Relaxed structures from a DFT study of an interstitial O2 molecule in amorphous In-Ga oxide (In:Ga = 1:1)

They can include metastable forms and reference structures, such as a clean host or a free molecule. Learned potentials proposed many of the starting structures, and made any amorphous part.

A periodic cell (Ga36In36O110, charge -2), relaxed in HSE06:
182
Lattice="13.2648 0 0 0 13.2648 0 0 0 13.2648" pbc="T T T"
In 3.814 0.278 0.173
In 3.305 3.393 0.316
O 8.071 4.676 0.315
Ga 6.954 3.183 0.354
O 1.198 3.717 0.461
In 3.883 10.011 0.739
O 7.631 11.922 0.694
Ga 7.079 6.145 0.802
O 8.094 1.846 0.856
O 11.896 8.267 0.902
In 7.526 9.699 0.882
In 12.688 2.526 0.969
O 8.113 7.665 0.969
O 9.611 9.835 0.955
O 5.323 3.259 1.127
O 4.479 11.947 1.3
O 10.596 2.729 1.435
O 3.326 5.195 1.425
Ga 10.472 11.427 1.415
O 4.071 8.109 1.511
O 2.952 1.592 1.563
In 0.616 8.458 1.557
O 10.297 5.508 1.687
O 1.857 10.174 1.673
In 0.831 12.11 1.674
In 10.091 7.757 1.938
Ga 6.225 12.095 1.905
O 13.106 0.702 1.985
O 12.148 11.348 2.339
O 9.945 12.98 2.262
In 1.448 4.829 2.472
O 6.478 5.773 2.519
O 0.677 6.712 2.589
O 6.745 10.493 2.659
O 6.426 0.419 2.777
In 8.39 1.075 2.783
O 13.104 3.553 2.764
Ga 10.228 3.952 2.803
In 4.897 4.276 2.906
Ga 2.498 1.787 3.32
In 11.607 0.304 3.357
O 10.58 9.393 3.361
O 2.898 3.567 3.512
In 4.3 7.703 3.541
O 1.639 12.106 3.628
O 8.91 2.919 3.701
O 0.295 9.218 3.748
O 9.063 7.341 3.819
O 4.239 9.854 3.779
Ga 7.307 6.647 3.912
Ga 12.112 10.315 3.944
In 2.246 10.133 4.054
O 4.274 5.705 4.268
O 5.871 2.995 4.367
O 10.975 4.512 4.395
O 6.206 7.993 4.378
O 3.558 0.875 4.497
In 5.575 0.905 4.636
In 0.458 7.156 4.623
In 6.123 10.171 4.633
O 1.047 1.577 4.67
O 11.315 1.844 4.665
O 2.487 7.918 4.661
O 8.827 0.483 4.838
In 12.806 3.403 4.795
O 1.122 5.143 4.804
O 12.406 12.174 4.841
Ga 9.705 9.1 4.918
Ga 0.828 12.984 5.002
O 7.79 5.389 5.176
In 9.956 6.032 5.323
O 6.178 12.289 5.276
Ga 9.546 2.135 5.374
Ga 2.912 5.058 5.362
O 11.83 7.065 5.391
O 8.304 10.205 5.422
Ga 6.816 3.909 5.649
O 11.4 9.89 5.735
In 8.093 12.247 6.094
O 2.228 10.024 6.175
In 2.67 1.514 6.324
O 7.852 2.599 6.446
O 9.578 7.974 6.446
O 2.658 3.605 6.54
Ga 2.647 8.185 6.56
O 1.722 12.928 6.617
O 3.326 6.337 6.711
O 6.058 9.568 6.694
O 4.68 1.511 6.937
O 12.834 3.834 6.931
In 11.649 11.598 6.866
O 0.89 7.713 7.029
O 5.654 4.412 7.068
In 11.704 8.107 7.15
O 9.934 5.22 7.244
O 12.073 0.368 7.264
O 10.209 2.405 7.254
In 7.852 8.798 7.286
O 9.763 12.36 7.35
Ga 2.094 11.244 7.528
O 3.986 11.61 7.62
In 5.13 6.45 7.686
Ga 1.239 3.735 7.757
Ga 11.158 3.933 7.758
O 7.178 6.854 7.849
Ga 4.885 10.059 7.949
Ga 4.984 3.016 8.038
O 3.918 8.448 7.997
O 0.153 11.427 7.987
O 7.032 12.369 7.977
Ga 10.503 0.755 8.195
In 5.192 13.172 8.219
O 1.482 1.963 8.27
Ga 8.073 2.39 8.302
Ga 8.576 5.747 8.443
Ga 0.905 6.783 8.622
O 11.472 9.625 8.591
O 12.346 6.784 8.654
In 0.18 0.231 8.752
O 8.398 10.067 8.772
O 1.721 5.134 8.887
O 6.335 2.113 8.964
O 8.845 0.891 9.072
O 8.355 4.027 9.205
O 2.05 10.351 9.192
Ga 8.35 12.147 9.255
O 9.575 6.947 9.433
O 3.82 3.362 9.46
O 11.389 4.145 9.557
Ga 9.977 9.894 9.648
O 4.837 5.955 9.703
In 0.034 10.098 9.677
O 4.198 0.605 9.828
O 11.625 0.998 9.793
O 5.171 10.085 9.776
O 1.656 7.751 10.008
O 10.025 11.718 10.001
Ga 3.271 5.049 10.057
In 3.333 9.08 10.223
O 1.554 0.031 10.265
In 2.443 1.872 10.271
In 11.381 6.11 10.334
In 5.478 1.738 10.943
O 0.713 2.982 10.947
O 7.545 5.881 10.935
O 7.344 11.688 10.888
O 12.798 11.773 10.854
In 11.834 2.736 11.007
O 7.074 8.296 11.012
Ga 8.097 4.144 11.092
Ga 8.746 7.373 11.08
Ga 6.42 10.05 11.114
Ga 5.83 6.827 11.177
O 12.62 8.803 11.219
O 9.729 9.013 11.241
O 13.251 5.978 11.316
In 11.021 12.852 11.44
O 4.209 7.759 11.523
Ga 0.718 7.632 11.613
Ga 1.18 12.12 11.609
O 6.731 3.119 11.759
O 2.711 4.973 11.809
O 9.633 3.413 11.938
O 1.63 10.323 11.934
O 10.133 6.325 12.024
O 3.081 10.354 12.036
O 9.117 0.401 12.107
O 3.604 1.975 12.094
Ga 0.749 4.475 12.07
Ga 7.496 12.827 12.392
O 5.833 0.394 12.495
O 11.542 1.361 12.615
In 11.192 9.449 12.626
O 12.047 4.095 12.721
O 5.647 6.138 12.924
O 5.873 9.959 12.898
O 11.264 11.494 13.018
Ga 9.712 1.862 13.146
Ga 10.284 4.849 13.187
O 1.621 7.609 13.162
O 1.792 12.797 13.193
In 3.586 6.726 13.257
